Relaxed surfaces of Zr10C9 (C2/c)

Miller indices refer to the conventional cell with roughly a = 16.3 Å, b = 6.7 Å, c = 11.1 Å, beta = 119.5°. A slab's termination, or an adsorbate's site, needn't be the most stable one. Unless it was free, the lattice is the bulk crystal's, which may come from another functional.

A (201) slab with C3Zr10 beyond the crystal's formula (84 C and 100 Zr atoms), relaxed in r2SCAN:
184
Lattice="6.6823 0 0 0 33.3178 0 0 0 24.6002" pbc="T T F"
C 0.87 4.19 7.55
Zr 2.628 5.834 7.508
C 4.141 7.52 7.547
Zr 5.879 2.694 7.604
C 4.192 4.221 7.553
C 0.815 10.852 7.573
C 0.837 14.203 7.628
C 4.169 14.235 7.644
C 4.171 17.524 7.621
C 0.829 20.87 7.648
Zr 5.958 22.403 7.562
C 0.801 24.09 7.618
C 4.153 27.432 7.58
C 0.825 30.822 7.56
C 4.174 30.816 7.567
Zr 2.496 32.278 7.634
Zr 5.846 32.278 7.65
Zr 2.518 2.693 7.657
Zr 5.809 5.859 7.698
Zr 2.543 9.261 7.69
Zr 5.775 9.308 7.656
C 4.163 10.829 7.668
Zr 2.478 12.533 7.712
Zr 5.86 12.538 7.712
Zr 2.57 15.777 7.738
Zr 5.772 15.778 7.732
Zr 2.604 19.213 7.729
C 4.207 20.788 7.681
Zr 5.881 25.83 7.731
Zr 2.429 25.873 7.694
C 0.819 27.409 7.67
Zr 2.512 29.078 7.693
Zr 5.821 29.072 7.69
Zr 5.793 19.22 7.776
Zr 2.45 22.438 7.781
C 5.862 2.535 9.825
C 2.52 2.555 9.827
C 2.505 32.494 9.819
Zr 0.847 0.835 9.938
Zr 4.176 0.834 9.935
Zr 4.244 4.131 9.949
Zr 0.8 4.162 9.924
C 5.857 5.866 9.867
Zr 4.218 7.592 9.927
C 2.496 9.153 9.896
C 5.836 9.164 9.909
Zr 4.165 10.879 9.929
C 2.502 12.504 9.946
C 5.834 12.506 9.947
C 5.852 15.851 9.949
C 2.491 25.778 9.944
C 5.835 25.77 9.932
Zr 0.821 27.494 9.94
C 2.491 29.124 9.913
C 5.841 29.125 9.913
Zr 4.163 30.796 9.941
C 5.847 32.486 9.865
Zr 0.768 7.582 9.962
Zr 0.827 10.867 9.987
Zr 0.822 14.186 9.98
Zr 4.181 14.151 10.022
C 2.505 15.852 9.987
Zr 4.189 17.492 10.014
C 2.514 19.19 9.971
C 5.862 19.2 9.97
C 2.51 22.484 9.959
Zr 0.872 24.208 9.996
Zr 4.109 24.197 10.036
Zr 4.165 27.478 9.993
Zr 0.836 30.78 9.956
Zr 0.831 17.491 10.078
Zr 0.9 20.75 10.056
Zr 4.138 20.791 10.053
C 0.84 0.838 12.203
C 4.186 0.829 12.198
Zr 2.522 2.525 12.221
Zr 5.854 2.5 12.239
C 0.839 7.533 12.25
Zr 2.504 32.508 12.247
Zr 5.853 32.511 12.155
C 0.846 4.192 12.269
C 4.177 4.191 12.251
Zr 2.518 5.824 12.343
Zr 5.843 5.825 12.251
C 4.167 7.537 12.258
Zr 2.442 9.098 12.28
Zr 5.897 9.12 12.293
C 0.834 10.835 12.3
Zr 2.442 12.572 12.32
Zr 5.897 12.551 12.307
C 4.167 14.133 12.342
Zr 2.518 15.847 12.257
Zr 5.843 15.845 12.349
C 0.846 17.479 12.331
C 4.177 17.48 12.349
C 0.823 24.187 12.328
C 4.175 24.178 12.315
Zr 2.552 25.772 12.331
Zr 5.782 25.753 12.318
C 4.173 27.494 12.3
Zr 2.552 29.216 12.269
Zr 5.782 29.235 12.283
C 0.823 30.801 12.272
C 4.175 30.81 12.285
C 0.839 14.138 12.35
Zr 2.522 19.146 12.379
Zr 5.854 19.171 12.361
C 0.84 20.833 12.398
C 4.186 20.841 12.402
Zr 2.504 22.481 12.353
Zr 5.853 22.477 12.446
Zr 0.9 0.921 14.544
Zr 4.138 0.88 14.547
Zr 0.831 4.179 14.522
C 2.514 2.481 14.629
C 5.862 2.47 14.631
Zr 4.189 4.179 14.586
C 2.505 5.819 14.613
Zr 0.822 7.485 14.62
Zr 4.181 7.52 14.578
Zr 0.827 10.803 14.613
Zr 0.768 14.089 14.638
Zr 0.836 24.208 14.644
Zr 4.165 27.51 14.607
Zr 0.872 30.781 14.604
Zr 4.109 30.792 14.564
C 2.51 32.505 14.641
C 5.852 5.819 14.651
C 2.502 9.167 14.654
C 5.834 9.165 14.653
Zr 4.165 10.792 14.671
C 2.496 12.517 14.704
C 5.836 12.506 14.691
Zr 4.218 14.078 14.673
C 5.857 15.805 14.733
Zr 0.8 17.509 14.676
Zr 4.244 17.539 14.651
Zr 0.847 20.835 14.662
Zr 4.176 20.837 14.666
C 5.847 22.502 14.736
Zr 4.163 24.192 14.659
C 2.491 25.864 14.687
C 5.841 25.864 14.687
Zr 0.821 27.494 14.66
C 2.491 29.211 14.657
C 5.835 29.218 14.668
C 2.52 19.115 14.773
C 5.862 19.136 14.775
C 2.505 22.494 14.781
Zr 5.793 2.45 16.824
Zr 2.45 32.55 16.819
C 4.207 0.883 16.919
Zr 2.604 2.458 16.872
Zr 2.57 5.893 16.862
Zr 5.772 5.892 16.868
Zr 2.478 9.137 16.888
Zr 5.86 9.132 16.888
C 4.163 10.841 16.932
Zr 2.543 12.409 16.91
Zr 5.775 12.363 16.944
Zr 5.809 15.811 16.902
Zr 2.518 18.977 16.943
Zr 2.512 25.911 16.907
Zr 5.821 25.916 16.91
C 0.819 27.58 16.93
Zr 2.429 29.116 16.906
Zr 5.881 29.158 16.869
C 0.829 0.8 16.952
C 4.171 4.147 16.979
C 4.169 7.436 16.956
C 0.837 7.468 16.972
C 0.815 10.819 17.028
C 4.192 17.45 17.047
Zr 5.879 18.977 16.996
Zr 2.496 22.711 16.966
Zr 5.846 22.71 16.95
C 0.825 24.166 17.04
C 4.174 24.172 17.033
C 4.153 27.556 17.02
C 0.801 30.898 16.982
Zr 5.958 32.586 17.038
C 4.141 14.15 17.054
Zr 2.628 15.837 17.092
C 0.87 17.48 17.05

A (201) slab (45 C and 50 Zr atoms), relaxed in r2SCAN:
95
Lattice="6.6823 0 0 3.3412 16.6589 0 0 0 24.6002" pbc="T T F"
Zr 2.521 5.884 7.51
C 0.817 0.847 7.567
C 0.843 4.146 7.637
C 4.156 4.165 7.596
C 4.155 7.466 7.612
C 7.54 7.483 7.635
C 7.512 10.829 7.586
C 4.173 14.208 7.605
C 7.522 14.178 7.598
Zr 2.443 2.616 7.702
Zr 5.926 2.593 7.653
Zr 5.835 5.865 7.726
Zr 2.497 9.152 7.704
Zr 5.862 9.174 7.658
C 4.189 10.827 7.676
Zr 5.867 12.467 7.677
Zr 9.169 12.47 7.681
Zr 5.767 15.745 7.673
Zr 9.258 15.746 7.68
Zr 0.842 0.831 9.932
C 2.506 2.545 9.907
C 5.845 2.542 9.903
C 5.845 5.842 9.925
C 2.513 9.138 9.933
C 5.844 9.136 9.935
Zr 4.177 10.847 9.88
C 2.513 12.484 9.925
C 5.841 12.484 9.926
Zr 7.508 14.176 9.926
C 5.85 15.847 9.892
C 9.187 15.844 9.928
Zr 4.163 0.833 10.004
Zr 4.23 4.112 9.963
Zr 7.467 4.133 9.998
Zr 7.467 7.544 9.95
Zr 4.228 7.571 9.977
Zr 7.52 10.845 9.987
Zr 4.183 14.133 9.978
Zr 9.198 15.854 12.196
C 0.824 0.825 12.299
C 4.179 0.827 12.265
Zr 2.508 2.522 12.288
Zr 5.849 2.49 12.312
C 4.165 4.187 12.301
C 7.52 4.184 12.335
Zr 5.834 5.817 12.304
C 4.173 7.53 12.301
C 7.524 7.537 12.304
Zr 2.443 9.09 12.302
Zr 5.909 9.109 12.32
C 7.522 10.835 12.3
Zr 5.909 12.562 12.281
Zr 9.126 12.581 12.298
C 4.173 14.141 12.299
C 7.524 14.133 12.296
Zr 5.834 15.853 12.296
Zr 2.515 5.817 12.404
Zr 0.889 0.9 14.637
Zr 4.126 0.878 14.602
Zr 7.504 4.178 14.596
Zr 4.183 7.538 14.622
Zr 7.52 10.825 14.613
Zr 4.228 14.099 14.623
Zr 7.467 14.126 14.65
C 2.504 2.469 14.697
C 5.847 2.467 14.693
Zr 4.183 4.181 14.668
C 2.505 5.827 14.673
C 5.85 5.824 14.708
Zr 7.508 7.494 14.675
C 2.513 9.187 14.675
C 5.841 9.186 14.674
Zr 4.177 10.824 14.72
C 5.844 12.535 14.665
C 9.195 12.533 14.667
C 5.845 15.829 14.676
Zr 2.585 2.419 16.947
Zr 5.784 2.395 16.898
Zr 2.576 5.925 16.92
Zr 5.767 5.926 16.927
Zr 2.487 9.201 16.919
Zr 5.867 9.204 16.923
C 4.189 10.844 16.924
Zr 5.862 12.496 16.943
Zr 9.179 12.519 16.897
Zr 5.835 15.805 16.874
C 0.815 0.846 17.004
C 4.184 0.866 16.963
C 4.158 4.165 17.033
C 4.173 7.462 16.995
C 7.522 7.492 17.002
C 7.512 10.842 17.015
C 4.155 14.205 16.988
C 7.54 14.187 16.965
Zr 9.203 15.786 17.09

A (201) slab with C8Zr20 beyond the crystal's formula (80 C and 100 Zr atoms), relaxed in r2SCAN:
180
Lattice="6.6823 0 0 0 33.3178 0 0 0 24.6002" pbc="T T F"
Zr 5.813 29.09 7.537
C 0.867 4.156 7.619
C 4.191 4.193 7.62
Zr 2.623 5.801 7.576
C 4.143 7.472 7.591
C 0.814 10.806 7.58
C 0.833 14.183 7.59
C 4.167 14.191 7.582
C 4.207 20.842 7.608
C 0.853 20.87 7.6
Zr 5.969 22.486 7.567
C 0.805 24.164 7.569
C 4.182 27.502 7.57
C 0.82 30.848 7.594
C 4.179 30.839 7.6
Zr 2.497 32.307 7.647
Zr 2.517 2.669 7.733
Zr 5.876 2.668 7.682
Zr 2.542 9.198 7.718
Zr 5.773 9.243 7.685
C 4.16 10.781 7.669
Zr 2.481 12.44 7.699
Zr 5.853 12.446 7.703
Zr 2.505 15.644 7.684
Zr 5.838 15.645 7.668
Zr 2.535 19.346 7.663
Zr 5.859 19.351 7.713
Zr 2.472 22.502 7.743
Zr 2.414 25.907 7.653
Zr 5.871 25.876 7.728
C 0.8 27.471 7.652
Zr 2.505 29.121 7.73
Zr 5.846 32.299 7.714
Zr 5.81 5.827 7.762
C 2.52 2.54 9.905
C 5.861 2.519 9.905
C 5.852 5.844 9.934
C 2.494 9.128 9.922
C 5.833 9.138 9.935
Zr 4.163 10.849 9.939
C 2.5 12.478 9.923
C 5.832 12.478 9.924
C 2.506 15.837 9.901
C 5.847 15.843 9.852
C 2.522 19.195 9.882
C 5.862 19.214 9.881
C 2.511 22.511 9.92
C 2.487 25.838 9.924
C 5.835 25.832 9.939
Zr 0.873 27.458 9.926
C 2.484 29.142 9.926
C 2.507 32.471 9.875
C 5.845 32.456 9.918
Zr 0.845 0.847 10.015
Zr 4.177 0.845 10.015
Zr 0.801 4.145 10.005
Zr 4.243 4.12 10.03
Zr 0.766 7.558 10.011
Zr 4.215 7.566 9.979
Zr 0.825 10.835 9.993
Zr 4.179 14.133 9.979
Zr 0.822 14.15 9.966
Zr 0.835 17.501 9.989
Zr 4.189 17.502 9.991
Zr 0.903 20.792 10.013
Zr 4.141 20.817 9.99
Zr 0.876 24.218 9.958
Zr 4.098 24.222 9.992
Zr 4.106 27.449 9.98
Zr 0.896 30.849 9.989
Zr 4.109 30.864 9.976
Zr 2.51 15.847 12.192
C 0.843 17.488 12.246
C 4.181 17.493 12.243
Zr 5.787 25.784 12.201
Zr 5.85 32.478 12.208
C 0.842 0.829 12.267
C 4.184 0.827 12.269
Zr 2.516 2.511 12.301
Zr 5.857 2.488 12.32
Zr 5.848 5.825 12.317
C 0.836 7.523 12.295
C 4.165 7.529 12.307
Zr 2.441 9.098 12.305
Zr 5.894 9.117 12.319
C 0.831 10.835 12.3
Zr 2.441 12.572 12.295
Zr 5.894 12.553 12.281
C 0.836 14.148 12.305
C 4.165 14.141 12.293
Zr 5.848 15.846 12.283
Zr 2.516 19.16 12.299
Zr 5.857 19.183 12.28
C 0.842 20.842 12.333
C 4.184 20.844 12.331
Zr 2.506 22.496 12.29
C 0.808 24.194 12.299
C 4.182 24.188 12.283
Zr 2.549 25.776 12.322
C 4.199 27.494 12.3
Zr 2.549 29.213 12.278
C 0.808 30.795 12.302
C 4.182 30.801 12.317
Zr 2.506 32.493 12.31
C 0.843 4.182 12.354
C 4.181 4.178 12.357
Zr 2.51 5.823 12.408
Zr 5.85 22.511 12.392
Zr 5.787 29.205 12.399
Zr 0.903 0.879 14.587
Zr 4.141 0.853 14.61
Zr 0.835 4.17 14.612
Zr 4.189 4.168 14.61
Zr 0.822 7.52 14.635
Zr 4.179 7.538 14.621
Zr 0.825 10.835 14.607
Zr 0.766 14.112 14.589
Zr 4.215 14.105 14.621
Zr 0.801 17.525 14.595
Zr 4.243 17.551 14.57
Zr 0.845 20.823 14.585
Zr 4.177 20.825 14.585
Zr 0.896 24.139 14.611
Zr 4.109 24.124 14.624
Zr 4.106 27.54 14.62
Zr 0.876 30.77 14.642
Zr 4.098 30.766 14.608
C 2.522 2.476 14.718
C 5.862 2.457 14.719
C 2.506 5.834 14.699
C 5.847 5.828 14.748
C 2.5 9.192 14.677
C 5.832 9.192 14.676
Zr 4.163 10.821 14.661
C 2.494 12.543 14.679
C 5.833 12.532 14.666
C 5.852 15.826 14.667
C 2.52 19.13 14.695
C 5.861 19.152 14.696
C 2.507 22.517 14.726
C 5.845 22.532 14.682
C 2.484 25.847 14.674
Zr 0.873 27.531 14.674
C 2.487 29.15 14.677
C 5.835 29.156 14.661
C 2.511 32.478 14.68
Zr 5.81 15.844 16.838
Zr 2.535 2.324 16.937
Zr 5.859 2.32 16.887
Zr 2.505 6.026 16.916
Zr 5.838 6.026 16.933
Zr 2.481 9.231 16.901
Zr 5.853 9.225 16.897
C 4.16 10.89 16.931
Zr 5.773 12.428 16.915
Zr 2.542 12.472 16.882
Zr 2.517 19.002 16.867
Zr 5.876 19.002 16.918
Zr 5.846 22.69 16.886
Zr 2.505 25.867 16.87
C 0.8 27.517 16.948
Zr 2.414 29.081 16.947
Zr 5.871 29.112 16.872
Zr 2.472 32.487 16.857
C 0.853 0.8 17
C 4.207 0.829 16.992
C 0.833 7.487 17.01
C 4.167 7.48 17.018
C 0.814 10.865 17.02
C 4.143 14.198 17.009
Zr 2.623 15.87 17.024
C 0.867 17.515 16.981
C 4.191 17.478 16.98
Zr 2.497 22.681 16.953
C 0.82 24.141 17.006
C 4.179 24.15 17
C 4.182 27.487 17.03
C 0.805 30.824 17.032
Zr 5.969 32.503 17.033
Zr 5.813 25.899 17.063

A (201) slab with CZr10 beyond the crystal's formula (82 C and 100 Zr atoms), relaxed in r2SCAN:
182
Lattice="6.6823 0 0 0 33.3178 0 0 0 24.6002" pbc="T T F"
C 0.848 20.885 7.547
Zr 5.96 22.496 7.525
C 0.792 24.183 7.545
C 0.852 0.834 7.646
C 4.2 4.191 7.649
Zr 2.637 5.723 7.575
C 4.152 7.432 7.619
C 0.82 10.768 7.58
C 0.838 14.155 7.566
C 4.172 14.159 7.559
Zr 2.511 15.616 7.649
Zr 5.842 15.617 7.634
Zr 2.534 19.356 7.601
C 4.203 20.853 7.551
C 4.139 27.525 7.562
C 0.81 30.903 7.623
C 4.125 30.895 7.647
Zr 2.386 32.41 7.563
Zr 5.967 2.577 7.712
C 0.881 4.134 7.672
Zr 2.548 9.168 7.73
Zr 5.777 9.213 7.693
C 4.166 10.748 7.671
Zr 2.486 12.412 7.689
Zr 5.86 12.418 7.693
Zr 5.857 19.353 7.651
Zr 2.461 22.523 7.702
Zr 5.863 25.925 7.688
Zr 2.412 25.969 7.657
C 0.793 27.5 7.662
Zr 2.49 29.195 7.729
Zr 5.791 29.18 7.689
Zr 2.476 2.538 7.799
Zr 5.812 5.776 7.786
Zr 5.881 32.45 7.769
C 5.851 15.834 9.817
C 2.523 19.194 9.818
C 5.86 19.204 9.823
C 2.502 9.109 9.931
C 5.84 9.119 9.945
Zr 4.169 10.835 9.938
C 2.506 12.465 9.913
C 5.839 12.464 9.913
Zr 0.828 14.136 9.941
C 2.511 15.827 9.861
Zr 0.839 17.493 9.935
Zr 4.192 17.496 9.94
Zr 0.897 20.781 9.941
Zr 4.144 20.814 9.917
C 2.503 22.522 9.894
Zr 0.856 24.26 9.918
C 2.476 25.83 9.906
C 5.82 25.827 9.894
Zr 0.8 27.518 9.93
C 2.472 29.192 9.943
C 5.817 29.194 9.944
Zr 0.811 0.898 10.003
C 2.529 2.51 9.976
C 5.868 2.5 9.984
C 5.86 5.826 9.963
Zr 0.773 7.539 10.036
Zr 4.221 7.548 9.994
Zr 0.831 10.819 9.992
Zr 4.183 14.121 9.956
Zr 4.099 24.254 9.952
Zr 4.145 27.515 9.988
Zr 0.761 30.745 10.018
Zr 4.192 30.792 9.971
C 5.838 32.5 9.98
Zr 4.239 0.91 10.079
Zr 0.815 4.14 10.053
Zr 4.252 4.104 10.057
Zr 5.852 15.85 12.247
Zr 2.517 15.856 12.157
C 0.853 17.486 12.196
C 4.185 17.494 12.199
Zr 2.517 19.17 12.243
Zr 5.869 19.179 12.207
Zr 2.497 22.488 12.16
C 0.843 0.811 12.344
C 4.183 0.817 12.328
C 0.84 7.521 12.315
C 4.171 7.53 12.33
Zr 2.447 9.095 12.317
Zr 5.899 9.114 12.332
C 0.839 10.835 12.3
Zr 2.447 12.576 12.283
Zr 5.899 12.556 12.269
C 0.84 14.149 12.285
C 4.171 14.141 12.271
C 0.843 20.859 12.256
C 4.183 20.853 12.272
Zr 5.851 22.488 12.35
C 0.813 24.188 12.266
C 4.159 24.185 12.253
Zr 2.536 25.771 12.297
Zr 5.763 25.768 12.261
C 4.149 27.494 12.3
Zr 2.536 29.218 12.303
Zr 5.763 29.22 12.339
C 0.813 30.801 12.334
C 4.159 30.803 12.347
Zr 5.851 32.501 12.25
Zr 2.517 2.501 12.357
Zr 5.869 2.492 12.393
C 0.853 4.184 12.405
C 4.185 4.177 12.401
Zr 2.517 5.815 12.444
Zr 5.852 5.821 12.354
Zr 2.497 32.5 12.44
Zr 0.815 17.531 14.547
Zr 4.252 17.566 14.543
Zr 4.239 20.76 14.522
Zr 4.183 7.55 14.644
Zr 0.831 10.851 14.608
Zr 0.773 14.132 14.564
Zr 4.221 14.122 14.606
C 5.86 15.844 14.637
C 2.529 19.161 14.624
C 5.868 19.171 14.616
Zr 0.811 20.772 14.597
C 5.838 22.488 14.62
Zr 0.761 24.243 14.582
Zr 4.192 24.196 14.629
Zr 4.145 27.474 14.612
Zr 4.099 30.735 14.648
Zr 0.897 0.889 14.66
Zr 4.144 0.857 14.683
Zr 0.839 4.177 14.665
Zr 4.192 4.175 14.66
C 2.511 5.844 14.74
Zr 0.828 7.534 14.659
C 2.506 9.206 14.687
C 5.839 9.206 14.688
Zr 4.169 10.835 14.662
C 2.502 12.562 14.669
C 5.84 12.552 14.655
C 2.472 25.797 14.657
C 5.817 25.794 14.656
Zr 0.8 27.47 14.67
C 2.476 29.158 14.694
C 5.82 29.161 14.706
Zr 0.856 30.728 14.682
C 2.503 32.466 14.706
C 2.523 2.477 14.782
C 5.86 2.466 14.777
C 5.851 5.837 14.783
Zr 5.812 15.894 16.814
Zr 2.476 19.133 16.802
Zr 5.881 22.538 16.831
Zr 5.857 2.317 16.949
Zr 2.486 9.259 16.911
Zr 5.86 9.252 16.907
C 4.166 10.922 16.929
Zr 2.548 12.502 16.87
Zr 5.777 12.457 16.907
C 0.881 17.537 16.928
Zr 5.967 19.094 16.889
Zr 2.49 25.794 16.872
Zr 5.791 25.808 16.911
C 0.793 27.489 16.938
Zr 2.412 29.019 16.943
Zr 5.863 29.064 16.912
Zr 2.461 32.466 16.898
C 4.203 0.818 17.049
Zr 2.534 2.315 16.999
Zr 2.511 6.055 16.951
Zr 5.842 6.054 16.966
C 0.838 7.516 17.034
C 4.172 7.511 17.041
C 0.82 10.902 17.02
C 4.152 14.239 16.981
Zr 2.637 15.948 17.025
C 4.2 17.479 16.951
C 0.852 20.837 16.954
Zr 2.386 22.579 17.037
C 0.81 24.086 16.977
C 4.125 24.093 16.953
C 4.139 27.464 17.038
C 0.848 0.786 17.053
C 0.792 30.805 17.055
Zr 5.96 32.492 17.075

A (201) slab with C7Zr10 beyond the crystal's formula (88 C and 100 Zr atoms), relaxed in r2SCAN:
188
Lattice="6.6823 0 0 0 33.3178 0 0 0 24.6002" pbc="T T F"
Zr 2.522 5.879 7.517
Zr 5.862 22.553 7.513
Zr 5.819 29.115 7.514
C 0.829 0.833 7.564
C 0.845 4.14 7.64
C 4.161 4.157 7.597
C 0.86 7.48 7.638
C 4.156 7.462 7.613
C 0.83 10.828 7.585
C 0.84 14.181 7.598
C 4.173 14.21 7.604
C 4.157 17.511 7.568
C 0.812 20.831 7.593
C 4.184 20.811 7.634
C 0.819 24.144 7.597
C 4.191 24.157 7.611
Zr 2.517 25.812 7.639
C 4.198 27.519 7.587
C 4.195 30.825 7.593
C 0.82 30.856 7.618
Zr 2.412 32.41 7.642
Zr 2.444 2.61 7.706
Zr 5.93 2.589 7.653
Zr 5.836 5.861 7.728
Zr 2.497 9.149 7.704
Zr 5.863 9.172 7.659
C 4.19 10.827 7.677
Zr 2.487 12.469 7.681
Zr 5.867 12.466 7.677
Zr 2.575 15.747 7.679
Zr 5.767 15.746 7.673
Zr 2.587 19.256 7.651
Zr 5.784 19.282 7.701
Zr 2.496 22.528 7.721
Zr 5.833 25.815 7.711
C 0.826 27.513 7.669
Zr 2.523 29.133 7.699
Zr 5.908 32.391 7.703
Zr 0.84 0.841 9.937
C 2.505 2.533 9.912
C 5.845 2.529 9.904
C 5.845 5.838 9.927
C 2.513 9.136 9.934
C 5.844 9.134 9.935
Zr 4.177 10.847 9.881
C 2.513 12.484 9.925
C 5.841 12.485 9.926
Zr 0.826 14.178 9.925
C 2.505 15.847 9.927
C 5.851 15.85 9.891
Zr 4.183 17.494 9.931
C 2.504 19.206 9.901
C 5.848 19.211 9.905
C 2.5 22.502 9.922
C 2.5 25.83 9.918
C 5.849 25.825 9.938
Zr 0.888 27.448 9.866
C 2.497 29.139 9.913
Zr 4.112 30.894 9.929
C 2.505 32.471 9.891
C 5.843 32.465 9.926
Zr 4.164 0.844 10.012
Zr 0.784 4.13 10
Zr 4.23 4.109 9.965
Zr 0.785 7.542 9.952
Zr 4.229 7.57 9.979
Zr 0.839 10.845 9.988
Zr 4.183 14.134 9.978
Zr 0.822 17.496 10.004
Zr 0.89 20.777 9.962
Zr 4.125 20.802 9.999
Zr 0.895 24.21 9.968
Zr 4.121 24.191 9.951
Zr 4.119 27.449 9.976
Zr 0.899 30.845 9.985
Zr 2.516 15.858 12.196
Zr 5.787 25.771 12.199
Zr 5.855 32.487 12.197
C 0.825 0.824 12.301
C 4.177 0.832 12.266
Zr 2.507 2.514 12.29
Zr 5.849 2.478 12.313
C 0.838 4.182 12.338
C 4.166 4.186 12.303
Zr 5.834 5.814 12.305
C 0.842 7.535 12.305
C 4.174 7.528 12.302
Zr 2.444 9.089 12.303
Zr 5.91 9.108 12.32
C 0.84 10.835 12.3
Zr 2.444 12.581 12.298
Zr 5.91 12.562 12.28
C 0.842 14.135 12.295
C 4.174 14.143 12.298
Zr 5.834 15.857 12.295
C 0.838 17.488 12.262
C 4.166 17.484 12.297
Zr 2.507 19.156 12.31
Zr 5.849 19.192 12.287
C 0.825 20.847 12.299
C 4.177 20.839 12.334
Zr 2.494 22.483 12.292
C 0.818 24.205 12.305
C 4.191 24.2 12.306
Zr 2.563 25.764 12.334
C 4.214 27.494 12.3
Zr 2.563 29.224 12.266
C 0.818 30.783 12.295
C 4.191 30.789 12.294
Zr 2.494 32.505 12.308
Zr 2.516 5.813 12.404
Zr 5.855 22.502 12.403
Zr 5.787 29.217 12.401
Zr 0.89 0.893 14.638
Zr 4.125 0.869 14.601
Zr 0.822 4.175 14.596
Zr 4.183 7.537 14.622
Zr 0.839 10.825 14.612
Zr 0.785 14.128 14.648
Zr 4.229 14.1 14.621
Zr 0.784 17.541 14.6
Zr 4.23 17.561 14.635
Zr 4.164 20.826 14.588
Zr 0.899 24.143 14.615
Zr 4.119 27.54 14.624
Zr 0.895 30.779 14.632
Zr 4.121 30.798 14.649
C 2.504 2.465 14.699
C 5.848 2.46 14.695
Zr 4.183 4.177 14.67
C 2.505 5.824 14.673
C 5.851 5.82 14.709
Zr 0.826 7.493 14.675
C 2.513 9.187 14.676
C 5.841 9.186 14.674
Zr 4.177 10.824 14.72
C 2.513 12.535 14.666
C 5.844 12.537 14.665
C 5.845 15.833 14.673
C 2.505 19.138 14.689
C 5.845 19.142 14.696
Zr 0.84 20.83 14.663
C 2.505 22.517 14.709
C 5.843 22.523 14.674
Zr 4.112 24.095 14.671
C 2.497 25.85 14.687
Zr 0.888 27.54 14.734
C 2.5 29.159 14.682
C 5.849 29.164 14.662
C 2.5 32.486 14.679
Zr 2.587 2.415 16.949
Zr 5.784 2.389 16.899
Zr 2.575 5.924 16.921
Zr 5.767 5.924 16.927
Zr 2.487 9.202 16.919
Zr 5.867 9.204 16.923
C 4.19 10.844 16.923
Zr 2.497 12.521 16.896
Zr 5.863 12.498 16.941
Zr 5.836 15.809 16.872
Zr 2.444 19.061 16.894
Zr 5.93 19.082 16.947
Zr 5.908 22.597 16.897
Zr 2.523 25.855 16.901
C 0.826 27.475 16.931
Zr 5.833 29.173 16.89
Zr 2.496 32.461 16.879
C 0.812 0.84 17.008
C 4.184 0.859 16.967
C 4.157 4.159 17.033
C 0.84 7.49 17.002
C 4.173 7.46 16.996
C 0.83 10.842 17.015
C 0.86 14.191 16.962
C 4.156 14.209 16.987
C 0.845 17.531 16.96
C 4.161 17.514 17.003
C 0.829 20.838 17.036
Zr 2.412 22.579 16.958
C 0.82 24.132 16.983
C 4.195 24.164 17.008
C 4.198 27.47 17.013
Zr 2.517 29.176 16.961
C 0.819 30.844 17.003
C 4.191 30.831 16.989
Zr 2.522 15.791 17.083
Zr 5.819 25.873 17.086
Zr 5.862 32.435 17.087
